Relaxed structures: amorphous SiO2/HfO2 with an oxide layer of 75% Y and 25% Sn

Each slab has the added oxide between SiO2 below and HfO2 above. Learned potentials melted, quenched and relaxed it. DFT then relaxed only its middle, for up to 12 steps.

A slab (Hf24O109Si24Sn2Y6), relaxed in r2SCAN:
165
Lattice="10.5 0 0 0 10.5 0 0 0 29" pbc="T T F"
O 0.8 4.905 5.105
O 2.121 7.28 5.089
O 3.674 9.359 5.394
O 4.831 1.484 5.498
O 0.813 2.128 5.45
O 10.127 7.461 5.46
O 3.021 3.514 5.565
Si 0.868 6.426 5.672
O 6.137 9.443 5.729
Si 1.425 3.586 5.853
O 0.05 10.174 5.863
Si 4.831 10.38 5.972
Si 3.241 7.932 6.06
O 5.405 4.219 6.238
O 4.287 6.705 6.245
Si 4.372 2.923 6.254
Si 9.913 8.779 6.413
O 6.742 6.724 6.481
Si 0.687 0.964 6.6
O 8.355 8.876 6.643
Si 6.857 8.357 6.725
Si 5.452 5.758 6.852
O 2.126 0.716 7.343
O 1.055 6.288 7.291
O 1.073 3.748 7.428
O 2.691 8.242 7.578
O 4.603 10.493 7.565
O 10.264 1.556 7.824
O 4.023 2.496 7.797
O 0.096 8.623 7.875
Si 3.498 0.993 8.195
Si 1.317 7.613 8.181
O 6.269 8.581 8.211
O 5.309 5.519 8.458
Si 0.381 2.865 8.583
O 9.722 3.518 9.483
O 6.418 0.444 9.604
O 1.458 2.166 9.614
Si 6.037 9.337 9.686
O 3.677 0.974 9.753
O 6.222 3.167 9.766
Si 5.74 4.742 9.833
O 1.37 7.456 9.767
O 9.524 6.326 10.221
O 1.378 4.981 10.338
O 4.507 9.044 10.309
O 6.945 5.675 10.367
Si 6.665 1.771 10.531
Si 2.358 1.297 10.621
Si 0.577 6.365 10.67
O 4.509 4.828 10.879
O 7.026 8.77 10.854
O 8.254 1.926 10.97
Si 9.36 3.126 11.036
Si 8.299 5.878 11.203
O 2.127 10.282 11.171
Sn 2.77 4.358 11.527
Si 3.375 9.208 11.478
O 2.91 2.322 11.749
O 8.697 4.413 11.797
O 0.149 2.71 11.878
O 5.99 1.55 11.979
O 2.798 7.824 12.066
O 0.608 6.649 12.257
O 8.125 6.983 12.366
Si 7.392 8.442 12.42
O 4.038 9.848 12.848
Si 1.536 7.657 13.16
O 8.21 9.619 13.176
O 2.242 4.358 13.348
O 6.011 8.162 13.275
Y 4.327 1.564 13.421
O 0.833 9.039 13.506
Y 7.493 1.133 13.81
Hf 0.908 2.851 13.785
Si 5.026 9.174 14.048
O 9.658 1.734 14.233
O 2.369 1.679 14.429
O 5.698 0.061 14.473
O 5.792 2.71 14.498
O 2.015 6.918 14.521
Y 10.196 10.085 14.971
O 4.225 8.552 15.285
O 0.729 3.621 15.586
O 8.221 0.361 16.053
Si 5.755 3.117 16.094
Sn 2.57 7.928 16.125
O 7.351 3.492 16.329
O 4.523 4.241 16.302
Y 9.381 2.512 16.391
Y 2.694 2.696 16.382
O 0.986 9.013 16.42
O 0.509 1.037 16.609
O 4.972 1.8 16.822
O 2.6 6.528 17.589
O 6.007 6.55 17.936
O 2.751 1.229 18.049
O 9.793 6.595 18.023
O 2.973 9.192 17.976
O 6.095 9.281 17.974
Hf 7.885 10.399 18.006
O 9.873 4.019 18.064
Hf 1.091 10.38 18.1
O 2.526 4.01 18.171
Y 7.856 5.291 18.154
O 9.659 9.409 18.18
O 6.01 4.03 18.3
Hf 4.448 5.281 18.252
Hf 4.618 0.259 18.399
O 8.894 1.587 18.447
Hf 0.894 5.427 18.429
O 6.463 1.08 18.904
Hf 6.146 7.93 19.53
O 0.846 1.54 19.622
Hf 9.616 7.96 19.601
Hf 2.577 2.628 19.701
Hf 9.755 2.812 19.697
O 4.311 6.785 19.741
Hf 2.736 8.018 19.694
Hf 6.011 2.784 19.771
O 1.047 6.807 19.844
O 7.882 6.823 19.759
O 4.303 1.58 19.942
O 1.031 9.335 20.023
O 7.885 9.326 20.037
O 7.913 3.822 20.093
O 0.903 4.132 20.136
O 4.303 4.112 20.101
O 4.437 9.37 20.103
O 2.656 2.929 21.77
O 6.153 2.931 21.772
O 9.655 2.925 21.774
O 2.655 8.177 21.786
O 6.154 8.178 21.786
O 9.654 8.175 21.784
O 2.656 0.203 21.973
O 6.158 0.203 21.975
O 9.656 0.198 21.978
O 2.655 5.455 21.97
O 6.161 5.455 21.975
O 9.658 5.453 21.971
Hf 0.906 4.341 22.256
Hf 4.407 4.343 22.256
Hf 7.908 4.341 22.259
Hf 0.907 9.589 22.269
Hf 4.406 9.59 22.269
Hf 7.905 9.588 22.271
Hf 2.657 1.679 23.355
Hf 6.157 1.679 23.356
Hf 9.657 1.674 23.358
Hf 2.657 6.922 23.365
Hf 6.158 6.924 23.367
Hf 9.658 6.921 23.365
O 0.909 2.969 23.726
O 4.403 2.971 23.726
O 7.902 2.968 23.728
O 0.907 8.216 23.741
O 4.405 8.216 23.741
O 7.902 8.215 23.742
O 0.907 0.531 23.787
O 4.407 0.532 23.786
O 7.907 0.53 23.791
O 0.906 5.775 23.786
O 4.406 5.776 23.785
O 7.912 5.775 23.789

A slab (Hf24O109Si24Sn2Y6), relaxed in r2SCAN:
165
Lattice="10.5 0 0 0 10.5 0 0 0 29" pbc="T T F"
O 8.537 1.519 5.077
O 7.627 9.33 5.114
O 7.318 6.586 5.179
O 9.685 7.836 5.309
O 0.241 3.421 5.42
O 8.149 4.062 5.352
O 1.026 5.926 5.583
Si 9.214 2.897 5.736
O 5.529 4.662 5.724
Si 8.112 7.9 5.744
Si 7.677 0.293 5.808
Si 7.079 5.138 5.914
O 2.837 4.144 5.971
O 6.146 0.677 6.241
Si 1.261 4.443 6.221
Si 0.442 7.311 6.162
O 1.574 8.473 6.428
Si 4.309 4.074 6.65
O 4.557 2.524 6.962
O 8.451 0.153 7.226
O 9.367 2.627 7.334
O 7.882 7.853 7.365
O 7.405 5.312 7.505
Si 5.653 1.527 7.561
O 10.353 6.924 7.613
O 3.285 7.091 7.726
O 0.984 4.418 7.841
Si 2.449 8.462 7.811
Si 8.473 1.536 8.094
O 4.376 4.827 8.084
O 7.002 2.208 8.164
O 3.362 9.729 8.159
Si 7.291 6.694 8.354
O 5.745 7.101 8.502
Si 4.351 6.326 8.66
O 5.014 0.898 8.895
Si 0.051 7.601 9.09
O 1.457 8.393 9.086
Si 0.738 4.66 9.423
O 9.022 1.006 9.491
O 9.461 8.696 9.553
Si 3.901 10.426 9.553
O 7.976 6.347 9.735
O 9.9 3.935 9.96
O 0.343 6.225 9.959
O 2.142 4.277 10.205
O 3.972 6.13 10.239
O 2.644 0.698 10.265
Si 9.241 10.133 10.338
O 4.669 9.571 10.682
Si 3.512 4.753 10.972
O 0.165 10.432 11.014
O 4.807 3.733 11.128
Sn 8.862 5.221 11.101
O 7.977 9.999 11.312
Si 1.497 0.733 11.415
O 1.197 2.233 11.891
O 7.41 3.943 11.96
O 8.777 6.988 12.07
Si 5.945 3.298 12.222
Y 6.093 9.965 12.18
O 3.048 4.974 12.533
O 10.104 4.779 12.642
O 5.804 1.694 12.702
O 1.947 10.331 12.714
Hf 1.238 3.762 13.137
Si 8.921 7.758 13.446
O 10.167 8.859 13.469
O 5.543 3.806 13.744
O 7.408 8.494 13.721
Si 1.11 9.536 13.817
O 5.766 6.332 13.971
O 2.798 2.549 14.126
O 2.165 8.373 14.298
O 4.927 8.859 14.278
Hf 4.016 5.196 14.436
Y 8.734 4.497 14.495
O 10.485 3.145 14.621
Si 6.194 7.737 14.611
O 9.056 6.704 14.683
Sn 4.708 2.258 14.773
O 1.95 4.928 14.915
O 0.997 0.021 15.146
Si 3.578 8.463 15.137
O 3.745 6.864 15.427
O 4.33 0.733 16.006
Y 1.536 2.55 16.016
O 4.393 3.851 15.962
Y 1.486 6.627 16.181
O 6.51 7.766 16.178
O 10.463 8.312 16.284
O 9.251 0.292 16.433
Si 0.075 9.91 16.383
O 8.463 4.835 16.541
O 3.244 8.871 16.659
Y 8.546 7.33 16.961
O 0.26 5.711 17.678
O 2.85 2.549 17.777
O 2.996 6.039 17.771
O 0.25 2.638 17.926
O 0.728 10.209 17.851
O 8.228 2.449 18.117
O 5.432 2.544 18.098
O 5.49 5.927 18.074
Hf 4.376 7.713 18.076
Hf 4.249 0.926 18.169
Hf 4.181 4.272 18.177
O 5.261 9.608 18.158
Hf 9.3 4.3 18.34
O 8.241 9.289 18.446
Hf 9.261 0.75 18.453
O 8.385 6.33 18.811
O 2.894 8.144 19.334
O 2.725 0.712 19.507
Hf 1.548 2.571 19.532
Y 1.489 6.072 19.525
Hf 6.803 2.512 19.622
O 2.769 4.189 19.647
Hf 6.692 9.638 19.606
Hf 6.719 5.858 19.689
Hf 1.454 9.532 19.681
O 7.909 4.186 19.88
O 5.387 0.839 20.03
O 7.884 0.792 19.965
O 5.38 4.243 20.038
O 5.712 7.761 19.964
O 0.145 0.811 20.077
O 0.157 4.208 20.054
O 0.297 7.939 20.109
O 6.599 2.55 21.736
O 6.597 6.054 21.738
O 6.597 9.56 21.734
O 1.352 2.545 21.756
O 1.35 6.049 21.759
O 1.351 9.552 21.758
O 9.324 2.547 21.944
O 4.07 2.552 21.94
O 4.068 6.053 21.936
O 9.325 6.05 21.946
O 9.324 9.549 21.942
O 4.068 9.553 21.938
Hf 5.187 0.803 22.218
Hf 10.442 0.798 22.238
Hf 5.186 4.303 22.219
Hf 10.439 4.298 22.241
Hf 5.185 7.805 22.217
Hf 10.44 7.801 22.241
Hf 2.606 2.549 23.338
Hf 7.847 2.548 23.325
Hf 2.606 6.051 23.339
Hf 7.847 6.051 23.325
Hf 2.606 9.551 23.339
Hf 7.848 9.552 23.323
O 1.311 0.802 23.715
O 6.555 0.807 23.695
O 1.309 4.3 23.715
O 6.554 4.305 23.692
O 1.31 7.802 23.716
O 6.555 7.81 23.688
O 3.755 0.8 23.756
O 8.997 0.797 23.757
O 3.753 4.302 23.753
O 8.993 4.298 23.756
O 3.755 7.801 23.755
O 8.995 7.801 23.758

A slab (Hf24O109Si24Sn2Y6), relaxed in r2SCAN:
165
Lattice="10.5 0 0 0 10.5 0 0 0 29" pbc="T T F"
O 0.289 7.352 5.322
O 8.168 8.371 5.321
O 7.539 0.433 5.481
O 8.546 5.795 5.53
O 2.95 8.216 5.527
O 5.524 9.154 5.452
O 7.878 3.098 5.856
Si 9.219 7.242 5.855
Si 7.068 9.426 5.922
O 3.415 0.221 6.183
O 9.895 1.526 6.249
O 10.325 4.081 6.227
Si 1.636 7.568 6.249
Si 4.06 9.236 6.182
Si 8.732 4.411 6.349
Si 8.265 1.59 6.358
O 1.94 2.366 6.376
Si 0.412 2.685 6.792
O 2.099 6.208 7.021
Si 2.875 1.327 7.227
O 1.203 8.597 7.438
O 9.375 7.399 7.473
O 7.112 9.356 7.554
O 4.313 8.902 7.733
O 7.849 1.303 7.936
O 4.19 2.051 7.872
O 8.316 4.594 7.893
Si 10.303 8.498 8.236
O 9.588 9.929 8.186
O 1.874 0.763 8.417
O 0.317 2.795 8.421
O 5.764 4.244 8.422
O 3.12 4.274 8.447
Si 2.657 5.803 8.496
Si 8.041 10.284 8.522
Si 4.426 3.384 8.775
O 3.954 6.67 8.952
Si 7.23 4.549 9.078
Si 4.328 8.233 9.192
Si 1.047 1.732 9.443
O 1.508 5.985 9.669
O 7.282 5.979 9.725
O 10.33 8.45 9.932
O 3.079 9.036 9.949
O 7.539 10.078 10.024
O 5.575 8.297 10.141
O 7.609 3.391 10.154
O 0.077 0.71 10.266
O 4.457 2.849 10.3
O 1.916 2.442 10.611
Y 7.468 7.608 10.872
Si 10.457 9.77 10.966
Si 3.231 3.121 11.313
Si 1.898 5.859 11.257
O 3.03 4.727 11.378
Si 2.784 8.789 11.49
Si 7.549 0.002 11.617
Si 7.352 3.13 11.728
O 7.122 1.483 11.838
O 2.6 7.224 11.78
O 1.288 9.463 11.904
O 9.088 9.889 11.874
O 6.076 3.953 12.277
O 0.718 5.555 12.317
O 6.619 9.44 12.451
O 3.84 9.348 12.563
O 8.614 3.374 12.676
O 7.4 6.666 12.688
O 3.557 2.647 12.813
Si 5.246 9.067 13.418
Sn 6.05 5.545 13.489
Si 0.964 5.356 13.946
O 5.176 7.527 13.965
O 9.66 8.24 13.986
Si 3.443 3.506 14.213
O 1.899 4.057 14.216
O 4.306 4.937 14.332
Y 1.339 8.872 14.35
O 9.092 1.101 14.366
O 5.303 10.227 14.518
O 1.716 6.671 14.552
Hf 8.643 3.225 14.668
O 10.049 5.098 14.673
Sn 8.713 9.781 14.82
O 2.059 0.535 14.868
O 7.333 4.989 14.876
Y 8.686 6.665 15.4
O 3.759 2.596 15.482
O 3.118 8.767 15.681
O 10.262 2.867 15.767
Hf 3.913 0.122 15.912
Y 3.533 6.686 15.944
O 7.549 8.626 15.881
O 10.442 9.73 15.881
O 7.354 2.654 16.049
Hf 0.714 1.154 16.141
O 10.056 7.18 17.118
O 8.528 5.215 17.317
O 2.104 5.28 17.279
Y 0.096 4.28 17.381
O 5.463 10.048 17.408
O 1.514 10.422 17.546
O 8.722 0.032 17.555
O 3.755 1.234 17.553
O 5.374 4.654 17.603
Y 3.476 3.437 17.702
Hf 7.214 3.668 17.695
O 1.38 2.465 17.773
Hf 10.479 9.008 17.949
Hf 7.157 9.138 17.877
O 3.852 7.066 18.117
O 6.721 7.245 18.302
O 9.1 2.905 18.462
O 6.664 2.157 18.891
Hf 8.733 6.395 19.04
O 1.349 8.133 19.01
O 8.855 8.357 19.025
Hf 5.074 0.866 19.132
Hf 5.291 6.04 19.092
Hf 2.025 6.358 19.084
Hf 2.046 1.008 19.185
Hf 8.62 1.176 19.211
O 0.085 5.409 19.414
O 10.492 0.189 19.608
O 3.606 2.334 19.601
O 7.144 5.068 19.628
O 6.971 10.258 19.638
O 3.54 5.06 19.687
O 3.506 10.178 19.717
O 1.79 1.029 21.302
O 5.287 1.026 21.301
O 8.79 1.024 21.301
O 1.783 6.277 21.297
O 5.289 6.274 21.299
O 8.792 6.274 21.299
O 5.29 3.749 21.492
O 8.789 3.746 21.488
O 1.788 3.75 21.492
O 1.79 9.002 21.493
O 5.289 8.999 21.491
O 8.789 8.998 21.49
Hf 0.038 4.868 21.781
Hf 3.539 4.866 21.78
Hf 7.041 4.865 21.781
Hf 0.04 10.119 21.784
Hf 3.54 10.119 21.785
Hf 7.04 10.116 21.783
Hf 1.788 2.283 22.885
Hf 5.289 2.281 22.884
Hf 8.789 2.282 22.883
Hf 1.788 7.531 22.881
Hf 5.288 7.531 22.88
Hf 8.789 7.53 22.882
O 3.535 6.241 23.248
O 0.039 0.991 23.256
O 3.54 0.992 23.257
O 7.039 0.99 23.253
O 0.037 3.433 23.31
O 3.538 3.433 23.31
O 7.04 3.432 23.311
O 0.038 6.24 23.255
O 7.041 6.24 23.251
O 0.038 8.682 23.311
O 3.539 8.681 23.31
O 7.038 8.681 23.31

A slab (Hf24O109Si24Sn2Y6), relaxed in r2SCAN:
165
Lattice="10.5 0 0 0 10.5 0 0 0 29" pbc="T T F"
O 8.62 4.161 5.219
O 5.714 4.137 5.411
O 0.747 5.16 5.377
O 2.702 7.331 5.504
O 5.277 7.773 5.69
O 3.892 2.138 5.839
O 7.341 6.293 5.828
Si 7.195 4.681 5.889
Si 10.064 4.243 6.038
O 3.81 9.864 6.016
O 3.202 4.806 6.127
Si 2.022 5.938 6.093
Si 4.367 3.67 6.261
Si 3.845 8.242 6.258
O 0.061 2.708 6.387
Si 6.628 7.547 6.544
O 7.486 8.92 6.476
O 9.301 0.423 6.657
Si 3.911 0.792 6.797
Si 8.727 9.537 7.308
O 7.202 4.192 7.427
O 9.757 8.275 7.39
Si 9.943 1.676 7.512
O 9.688 4.899 7.49
O 1.394 6.51 7.476
O 2.667 0.768 7.807
O 5.21 1.019 7.793
O 4.679 3.568 7.851
O 3.847 7.892 7.862
O 6.277 7.185 8.111
Si 0.535 7.675 8.197
Si 8.517 4.153 8.347
O 1.433 8.998 8.44
O 8.979 2.593 8.463
O 0.371 0.977 8.643
Si 1.675 0.043 8.844
Si 5.148 2.332 8.779
O 8.257 10.079 8.758
Si 4.896 7.31 8.969
O 4.164 5.997 9.607
O 0.106 7.082 9.608
O 3.779 2.26 9.666
O 6.418 2.544 9.722
O 8.463 4.534 9.928
Si 7.987 9.935 10.315
O 5.313 8.091 10.397
O 2.064 10.495 10.413
O 8.162 8.384 10.655
O 6.556 0.114 10.764
O 0.3 4.807 10.96
Si 0.533 6.378 10.981
O 9.055 0.243 11.148
Si 6.474 1.716 11.123
Si 3.566 5.802 11.116
Si 3.612 2.662 11.197
Si 9.369 4.099 11.28
O 2.13 6.53 11.284
O 3.655 4.236 11.471
O 9.918 2.603 11.578
O 4.941 1.858 11.773
O 2.329 2.1 11.935
Si 1.954 0.496 11.967
O 9.997 7.026 12.05
Si 5.636 7.632 11.969
Si 8.517 7.684 12.078
O 7.465 2.24 12.225
O 4.579 6.413 12.237
O 7.083 6.833 12.209
Si 9.559 1.224 12.311
O 0.495 0.436 12.619
O 8.621 4.648 12.565
O 3.028 10.292 12.912
O 5.525 8.704 13.188
O 8.57 8.76 13.253
Y 4.915 0.355 13.533
Y 6.782 4.373 13.5
O 9.031 1.041 13.89
O 5.505 2.563 14.145
Hf 9.337 9.599 14.849
O 0.519 2.918 15.015
O 0.523 8.656 15.036
O 6.552 5.934 15.114
O 7.624 3.527 15.375
Y 5.68 7.805 15.48
Hf 9.19 2.286 15.634
O 4.716 0.482 15.724
O 3.567 7.167 15.788
O 7.642 9.022 15.813
Hf 5.799 2.252 16.01
Sn 2.067 2.657 16.076
Sn 1.63 7.444 16.079
O 7.529 1.12 16.202
O 3.872 3.279 16.202
O 0.188 6.039 16.233
O 10.066 0.532 16.298
Y 7.477 5.13 16.959
O 2.012 1.177 17.426
O 9.404 3.475 17.499
O 5.856 3.68 17.608
O 5.618 8.978 17.584
Hf 7.438 10.098 17.576
O 1.812 3.814 17.731
Y 4.003 5.216 17.727
O 1.897 8.969 17.657
O 2.084 6.35 17.82
O 5.902 6.434 17.832
O 9.328 8.935 17.764
Y 3.911 10.423 17.804
Hf 0.257 5.247 18.074
Hf 0.288 10.402 18.1
O 5.955 1.021 18.203
O 8.823 6.085 18.407
O 8.749 0.767 18.689
Hf 2.141 2.54 19.337
Hf 5.534 2.609 19.343
Hf 5.5 7.814 19.272
O 3.771 1.416 19.41
Hf 9.222 2.565 19.355
Hf 2.187 7.716 19.365
Hf 9.261 7.776 19.372
O 0.513 1.369 19.492
O 3.899 6.608 19.506
O 0.458 6.615 19.609
O 3.906 3.895 19.696
O 7.38 8.757 19.682
O 3.883 9.112 19.728
O 7.411 3.45 19.813
O 0.338 3.884 19.827
O 0.414 9.134 19.832
O 2.144 2.644 21.461
O 5.642 2.65 21.458
O 9.151 2.644 21.46
O 2.147 7.893 21.468
O 5.646 7.898 21.466
O 9.155 7.893 21.469
O 2.145 5.172 21.661
O 5.647 5.176 21.654
O 9.147 5.173 21.658
O 2.143 10.421 21.664
O 5.644 10.424 21.658
O 9.147 10.42 21.662
Hf 0.396 4.059 21.946
Hf 3.896 4.062 21.942
Hf 7.396 4.063 21.941
Hf 0.396 9.308 21.955
Hf 3.893 9.31 21.951
Hf 7.394 9.311 21.95
Hf 2.143 1.399 23.049
Hf 5.643 1.399 23.043
Hf 9.145 1.397 23.047
Hf 5.648 6.646 23.048
Hf 2.147 6.645 23.053
Hf 9.149 6.644 23.052
O 0.394 2.693 23.422
O 3.893 2.694 23.417
O 7.393 2.693 23.413
O 0.399 7.94 23.431
O 3.895 7.942 23.425
O 7.398 7.942 23.422
O 0.393 0.251 23.477
O 3.894 0.254 23.473
O 7.392 0.253 23.471
O 0.396 5.498 23.474
O 3.9 5.499 23.47
O 7.396 5.5 23.469

A slab (Hf24O109Si24Sn2Y6), relaxed in r2SCAN:
165
Lattice="10.5 0 0 0 10.5 0 0 0 29" pbc="T T F"
O 6.755 5.609 5.264
O 3.919 6.022 5.254
O 9.316 6.219 5.271
O 10.026 8.776 5.27
O 8.464 3.611 5.438
O 1.366 6.71 5.437
O 8.96 0.891 5.653
Si 8.218 5.173 5.837
Si 10.4 7.28 5.838
Si 5.292 5.45 5.937
O 2.693 2.35 5.951
O 5.055 3.831 6.005
O 0.951 0.298 6.118
Si 9.948 10.167 6.121
Si 2.692 6.386 6.288
Si 8.991 2.382 6.357
O 4.995 1.237 6.645
Si 4.161 2.634 6.623
O 0.071 2.704 6.63
Si 1.38 1.749 6.716
O 3.12 7.67 7.182
O 5.401 6.365 7.304
O 5.299 9.043 7.257
O 2.547 5.173 7.381
O 8.339 5.241 7.456
O 10.437 7.407 7.469
O 9.418 9.768 7.619
O 8.08 2.36 7.711
Si 5.199 0.071 7.771
Si 4.609 7.704 7.84
O 3.86 3.095 8.145
O 1.715 1.569 8.28
O 6.625 0.3 8.479
Si 9.597 8.398 8.469
O 3.906 0.121 8.75
Si 3.162 4.442 8.709
O 8.208 7.57 8.738
Si 8.342 5.941 8.897
Si 7.458 1.594 8.995
O 1.746 4.045 9.435
O 4.982 7.882 9.399
Si 2.648 0.89 9.459
O 3.703 5.776 9.474
O 9.887 5.638 9.554
O 6.571 2.685 9.775
O 7.171 5.255 9.906
O 10.231 8.645 9.878
O 8.522 1.028 10.103
Si 0.515 4.699 10.287
O 1.874 10.181 10.27
Si 4.194 6.966 10.453
O 3.065 1.89 10.632
Si 6.235 4.008 10.647
O 4.597 4.009 10.736
O 10.114 3.467 10.842
O 2.906 7.81 10.877
Si 9.878 8.409 11.415
Si 2.276 9.145 11.455
O 1.48 5.146 11.607
Si 8.485 0.701 11.675
Sn 2.939 3.451 11.823
O 5.035 6.729 11.799
O 9.181 7.115 11.975
O 9.326 9.833 11.995
O 0.872 8.46 12.055
O 6.672 3.942 12.213
O 7.055 0.416 12.263
Si 10.279 3.115 12.424
O 9.355 1.751 12.576
O 1.28 2.499 12.68
O 2.743 9.882 12.791
O 5.443 9.093 13.044
Y 7.834 5.677 13.122
O 9.866 4.403 13.288
Si 5.053 7.504 13.293
Y 0.694 0.161 13.38
O 3.769 3.716 13.62
Y 0.751 6.5 13.597
Si 6.276 10.371 13.602
O 5.581 1.269 14.047
O 6.224 6.732 14.046
O 3.571 7.464 13.963
Hf 5.75 3.214 14.204
O 0.844 8.443 14.61
O 7.486 3.993 14.698
O 9.239 6.534 14.697
O 7.18 9.881 14.873
O 9.834 0.104 15.051
O 1.991 0.392 15.132
Hf 2.81 9.024 15.098
O 0.44 2.933 15.364
O 1.353 5.621 15.495
Y 9.148 8.547 15.567
Y 9.455 4.542 15.711
Y 2.645 3.672 15.821
O 4.515 9.795 15.796
O 5.122 3.301 16.113
Hf 0.5 1.233 16.246
Hf 6.16 9.984 16.719
O 2.554 8.223 16.977
O 7.193 8.282 17.034
O 2.04 2.084 17.342
O 7.959 4.503 17.42
O 2.964 5.026 17.444
O 10.313 7.962 17.371
Hf 1.395 6.422 17.451
O 6.87 1.155 17.655
Hf 6.524 3.161 17.716
O 10.499 4.954 17.683
O 9.761 1.185 17.753
O 5.156 9.24 18.526
Sn 3.271 8.701 18.887
Hf 6.681 7.862 18.956
O 5.358 3.739 19.14
Hf 9.167 4.686 19.142
O 8.216 6.658 19.192
O 2.668 6.846 19.172
Hf 9.677 8.28 19.241
Hf 8.652 1.023 19.302
Hf 1.745 1.805 19.277
Hf 3.802 4.975 19.278
O 7.878 9.529 19.308
O 2.562 10.433 19.278
O 7.946 2.927 19.352
O 0.049 2.971 19.737
O 2.783 3.322 19.725
O 0.148 6.597 19.727
O 5.317 6.562 19.674
O 10.371 10.158 19.759
O 4.01 1.357 21.349
O 9.26 1.362 21.347
O 4.013 4.858 21.35
O 9.263 4.863 21.348
O 9.267 8.355 21.35
O 4.015 8.363 21.352
O 1.284 1.357 21.543
O 6.534 1.358 21.546
O 1.288 4.858 21.545
O 6.538 4.859 21.544
O 1.293 8.357 21.543
O 6.54 8.356 21.545
Hf 0.171 3.108 21.83
Hf 5.42 3.109 21.833
Hf 0.172 6.609 21.834
Hf 5.424 6.607 21.834
Hf 0.173 10.106 21.83
Hf 5.421 10.106 21.834
Hf 2.756 1.356 22.932
Hf 8.005 1.358 22.931
Hf 2.756 4.855 22.933
Hf 8.008 4.858 22.933
Hf 2.759 8.356 22.935
Hf 8.009 8.357 22.933
O 4.047 3.107 23.302
O 9.297 3.11 23.299
O 4.05 6.605 23.303
O 9.301 6.607 23.305
O 4.05 10.108 23.307
O 9.3 10.11 23.298
O 1.607 3.105 23.359
O 6.857 3.11 23.36
O 1.609 6.608 23.363
O 6.86 6.607 23.362
O 1.608 10.106 23.359
O 6.859 10.106 23.36

A slab (Hf24O109Si24Sn2Y6), relaxed in r2SCAN:
165
Lattice="10.5 0 0 0 10.5 0 0 0 29" pbc="T T F"
O 10.09 9.16 5.122
O 9.346 1.275 5.206
O 10.116 6.56 5.191
O 9.196 4.045 5.337
O 2.081 8.043 5.431
Si 0.441 7.893 5.703
O 7.469 5.895 5.872
Si 9.2 10.285 5.897
Si 9.087 5.543 5.982
O 4.703 9.292 6.021
O 7.614 9.796 5.994
Si 9.341 2.633 6.126
O 5.853 1.203 6.188
O 4.55 5.86 6.178
Si 3.198 8.731 6.503
Si 6.062 10.117 6.533
O 5.995 3.833 6.649
Si 6.083 5.442 6.645
O 0.166 2.857 7.029
Si 6.465 2.39 7.131
O 8.076 2.392 7.106
O 2.293 9.936 7.097
O 0.282 7.858 7.344
O 10.027 10.475 7.303
O 1.754 5.787 7.446
Si 3.392 6.002 7.379
O 9.614 5.577 7.559
O 3.493 7.612 7.656
Si 1.002 10.329 7.997
O 6.267 6.156 8.088
O 6.15 9.936 8.149
Si 0.398 6.431 8.155
O 3.85 4.76 8.349
O 1.461 1.271 8.578
O 6.029 2.026 8.649
Si 0.568 2.601 8.57
Si 6.332 0.566 9.277
O 9.639 2.122 9.261
O 0.751 9.419 9.328
O 1.091 3.761 9.494
Si 6.179 6.209 9.713
O 0.412 6.613 9.724
O 7.808 0.293 9.909
Si 4.062 4.378 9.948
O 3.906 2.772 10.23
O 5.646 4.763 10.209
O 5.132 7.332 10.313
Si 9.045 1.233 10.398
O 7.58 6.614 10.451
O 5.351 0.552 10.576
Si 0.136 9.332 10.789
O 3.127 5.164 10.971
O 9.249 8.535 11.007
O 2.797 0.496 11.08
Y 1.045 5.151 11.088
Si 4.065 1.486 11.152
O 10.158 0.37 11.251
O 8.268 2.14 11.475
Si 8.028 7.674 11.595
Si 5.107 7.846 11.861
O 1.285 8.939 11.864
O 6.664 8.579 11.99
O 8.983 4.635 12.102
O 3.966 8.947 12.146
Si 2.609 9.849 12.249
Y 6.655 0.475 12.599
O 4.567 1.697 12.684
Si 8.821 3.106 12.673
O 4.989 6.697 12.957
O 8.562 7.007 12.977
O 10.298 2.726 13.24
O 0.512 5.712 13.27
Si 9.4 5.667 13.348
O 2.265 0.13 13.6
O 7.509 2.937 13.589
O 8.459 0.191 13.666
Y 0.073 0.657 13.895
O 5.784 0.194 14.507
O 5.018 3.694 14.501
Hf 4.716 5.62 14.613
Hf 4.418 1.802 14.806
O 9.132 4.935 14.782
Y 0.965 4.396 15.17
O 2.707 5.628 15.207
O 6.609 5.646 15.152
O 2.583 2.661 15.381
Hf 7.319 3.856 15.352
O 2.041 8.402 15.498
O 9.995 9.476 15.54
Y 7.649 0.265 15.709
O 9.022 2.179 15.796
O 6.228 2.152 15.995
O 1.449 0.508 16.226
Si 1.002 9.446 16.169
O 4.612 6.471 16.521
Sn 2.603 6.996 16.774
O 4.152 1.033 17.023
O 0.617 6.133 17.002
Hf 2.293 1.997 17.34
O 0.655 3.54 17.346
O 7.267 9.054 17.329
O 7.561 3.787 17.502
O 7.566 6.458 17.647
Y 9.412 7.55 17.569
Sn 9.289 2.481 17.742
O 4.048 3.438 17.7
O 3.985 8.545 17.664
O 0.806 8.813 17.68
Hf 5.829 7.491 17.782
O 7.749 1.147 18.027
Hf 5.703 2.206 17.951
O 0.078 1.189 18.425
O 2.568 6.023 18.606
Hf 0.712 4.95 18.895
O 2.474 0.766 19.007
Hf 7.623 5.061 19.109
Hf 3.971 9.945 19.061
Hf 7.406 10.026 19.147
Hf 4.043 4.738 19.188
O 5.65 6.025 19.168
O 9.521 6.066 19.2
O 5.631 0.679 19.26
Hf 0.76 10.07 19.252
O 9.303 3.569 19.48
O 9.277 9.088 19.468
O 5.892 3.521 19.594
O 2.247 3.672 19.631
O 5.869 8.685 19.568
O 2.357 8.841 19.75
O 0.563 4.73 21.261
O 4.079 4.727 21.262
O 7.567 4.732 21.264
O 0.568 9.982 21.264
O 4.08 9.977 21.268
O 7.58 9.982 21.265
O 0.569 2.206 21.454
O 4.072 2.201 21.452
O 7.569 2.205 21.456
O 0.574 7.456 21.45
O 4.077 7.454 21.456
O 7.575 7.455 21.461
Hf 2.32 3.32 21.742
Hf 5.821 3.324 21.747
Hf 9.318 3.324 21.745
Hf 2.325 8.572 21.747
Hf 5.827 8.572 21.75
Hf 9.325 8.576 21.747
Hf 0.569 0.739 22.846
Hf 4.073 0.739 22.847
Hf 7.572 0.739 22.847
Hf 0.571 5.99 22.841
Hf 4.074 5.986 22.844
Hf 7.574 5.987 22.848
O 2.321 4.697 23.206
O 5.822 4.697 23.22
O 9.318 4.698 23.216
O 2.322 9.948 23.214
O 5.828 9.949 23.219
O 9.325 9.948 23.221
O 2.321 1.889 23.272
O 5.818 1.89 23.276
O 9.319 1.891 23.274
O 2.322 7.137 23.272
O 5.822 7.139 23.277
O 9.327 7.14 23.274
